Relaxed surfaces of SiGeMg4 (Cmmm)

Miller indices refer to the conventional cell with roughly a = 8.3 Å, b = 8.3 Å, c = 4.3 Å. A slab's termination, or an adsorbate's site, needn't be the most stable one. Unless it was free, the lattice is the bulk crystal's, which may come from another functional.

A (130) slab (5 Ge, 20 Mg and 5 Si atoms), relaxed in r2SCAN with the first 12 atoms held:
30
Lattice="4.3234 0 0 0 13.0812 0 0 0 28.0502" pbc="T T F"
Mg 2.162 1.459 12.067
Mg 0 8.667 12.393
Si 0 0 12.554
Mg 0 4.414 12.714
Mg 2.162 11.622 13.04
Ge 2.162 9.157 13.862
Mg 2.162 6.692 14.684
Mg 0 0.819 15.01
Si 0 5.233 15.17
Mg 0 9.647 15.33
Mg 2.162 3.774 15.657
Ge 2.162 1.309 16.479
Mg 0 9.976 8.283
Ge 2.162 11.532 8.773
Si 0 7.781 9.903
Mg 0 12.224 10.112
Mg 2.162 6.301 10.171
Mg 0 2.672 10.251
Mg 2.162 9.322 10.273
Ge 2.162 3.863 11.11
Mg 2.162 11.962 17.349
Mg 0 2.602 17.375
Mg 2.162 9.023 17.403
Si 0 10.553 17.781
Mg 0 5.685 17.984
Ge 2.162 6.991 19.014
Mg 2.162 1.917 19.29
Mg 0 8.416 19.402
Si 0 3.301 19.861
Mg 2.162 4.738 20.226

A (310) slab (5 Ge, 20 Mg and 5 Si atoms), relaxed in r2SCAN with the first 12 atoms held:
30
Lattice="4.3234 0 0 0 13.0835 0 0 0 28.0417" pbc="T T F"
Si 0 7.85 11.574
Mg 0 10.307 12.392
Mg 2.162 3.104 12.731
Ge 2.162 11.776 12.882
Mg 2.162 7.364 13.033
Mg 0 0.161 13.371
Si 0 2.617 14.19
Mg 0 5.074 15.009
Mg 2.162 10.954 15.347
Ge 2.162 6.543 15.498
Mg 2.162 2.131 15.649
Mg 0 8.011 15.988
Mg 0 11.263 7.843
Ge 2.162 9.806 8.16
Mg 2.162 1.857 8.641
Mg 0 8.417 8.778
Si 0 0.441 9.032
Mg 2.162 12.243 10.072
Ge 2.162 4.015 10.258
Mg 0 2.459 10.648
Mg 0 5.418 10.726
Mg 2.162 9.134 10.68
Si 0 10.398 16.935
Mg 0 2.79 17.768
Mg 2.162 9.232 17.801
Mg 0 12.833 17.868
Mg 2.162 5.703 17.958
Ge 2.162 1.227 18.159
Si 0 4.968 19.242
Mg 2.162 3.461 19.762

A (110) slab (3 Ge, 12 Mg and 3 Si atoms), relaxed in r2SCAN with the first 8 atoms held:
18
Lattice="4.3234 0 0 0 5.8506 0 0 0 31.1287" pbc="T T F"
Mg 0 4.021 12.268
Mg 2.162 1.089 13.011
Si 0 0.001 14.098
Mg 2.162 4.764 15.186
Mg 0 1.833 15.929
Ge 2.162 2.927 17.024
Mg 0 4.022 18.118
Mg 2.162 1.09 18.861
Si 0 0.044 8.466
Mg 2.162 1.593 8.548
Mg 2.162 4.745 9.408
Mg 0 1.333 10.723
Ge 2.162 2.878 11.181
Si 0 5.799 19.951
Mg 2.162 4.264 20.395
Mg 0 1.844 21.683
Mg 0 4.566 22.552
Ge 2.162 2.971 22.697

A (100) slab (4 Ge, 16 Mg and 4 Si atoms), relaxed in r2SCAN with the first 10 atoms held:
24
Lattice="4.3234 0 0 0 8.2749 0 0 0 29.8059" pbc="T T F"
Ge 2.162 0 12.835
Mg 0 1.548 12.835
Si 0 4.137 12.835
Mg 0 6.727 12.835
Mg 2.162 4.137 14.373
Mg 2.162 0 15.433
Si 0 0 16.971
Mg 0 2.589 16.971
Ge 2.162 4.137 16.971
Mg 0 5.685 16.971
Mg 2.162 0 7.357
Ge 2.162 4.137 8.569
Si 0 0 8.66
Mg 0 2.647 8.715
Mg 0 5.628 8.715
Mg 2.162 0 10.285
Mg 2.162 4.137 11.22
Mg 2.162 0 18.585
Mg 2.162 4.137 19.521
Mg 0 1.491 21.091
Si 0 4.137 21.146
Mg 0 6.784 21.091
Ge 2.162 0 21.237
Mg 2.162 4.137 22.449
